Relaxed crystal structures

Zn2NBr (Pnma), relaxed in HSE06:
{"group": "Pnma", "cell": {"a": 6.215, "b": 6.125, "c": 7.735}, "sites": [["Zn", "4a", 0, 0, 0], ["Zn", "4c", 0.1256, 0.25, 0.3214], ["N", "4c", 0.4295, 0.25, 0.3726], ["Br", "4c", 0.4168, 0.25, 0.887]]}

Cs2Zn2O3 (C2/m), relaxed in HSE06:
{"group": "C2/m", "cell": {"a": 13.017, "b": 6.159, "c": 4.958, "beta": 109.25}, "sites": [["Cs", "4i", 0.1702, 0.5, 0.6984], ["Zn", "4g", 0, 0.2031, 0], ["O", "2b", 0, 0.5, 0], ["O", "4i", 0.1102, 0, 0.9882]]}

Rb2Zn2O3 (C2/m), relaxed in HSE06:
{"group": "C2/m", "cell": {"a": 11.337, "b": 3.468, "c": 7.134, "beta": 123.5}, "sites": [["Rb", "4i", 0.4339, 0, 0.6567], ["Zn", "4i", 0.1898, 0, 0.0739], ["O", "2a", 0, 0, 0], ["O", "4i", 0.204, 0, 0.7939]]}

CsKZn2O3 (Cm), relaxed in HSE06:
{"group": "Cm", "cell": {"a": 11.291, "b": 3.507, "c": 7.291, "beta": 123.18}, "sites": [["K", "2a", 0.434, 0, 0.657], ["Cs", "2a", 0.5579, 0, 0.3214], ["Zn", "2a", 0.1791, 0, 0.0437], ["Zn", "2a", 0.7974, 0, 0.8949], ["O", "2a", 0.9838, 0, 0.951], ["O", "2a", 0.1942, 0, 0.7731], ["O", "2a", 0.7819, 0, 0.1694]]}

Rb2Zn2O3 (P21/m), relaxed in HSE06:
{"group": "P2_1/m", "cell": {"a": 11.394, "b": 3.518, "c": 6.528, "beta": 112.78}, "sites": [["Rb", "2e", 0.8465, 0.75, 0.4179], ["Rb", "2e", 0.645, 0.75, 0.7162], ["Zn", "2e", 0.9267, 0.25, 0.0625], ["Zn", "2e", 0.5998, 0.25, 0.0975], ["O", "2e", 0.757, 0.25, 0.0562], ["O", "2e", 0.9789, 0.25, 0.8021], ["O", "2e", 0.4445, 0.25, 0.7941]]}

Rb2Zn2O3 (P21/c), relaxed in HSE06:
{"group": "P2_1/c", "cell": {"a": 5.935, "b": 6.23, "c": 6.596, "beta": 113.6}, "sites": [["Rb", "4e", 0.3139, 0.622, 0.0768], ["Zn", "4e", 0.1658, 0.1079, 0.9243], ["O", "2b", 0.5, 0, 0], ["O", "4e", 0.088, 0.1476, 0.1962]]}
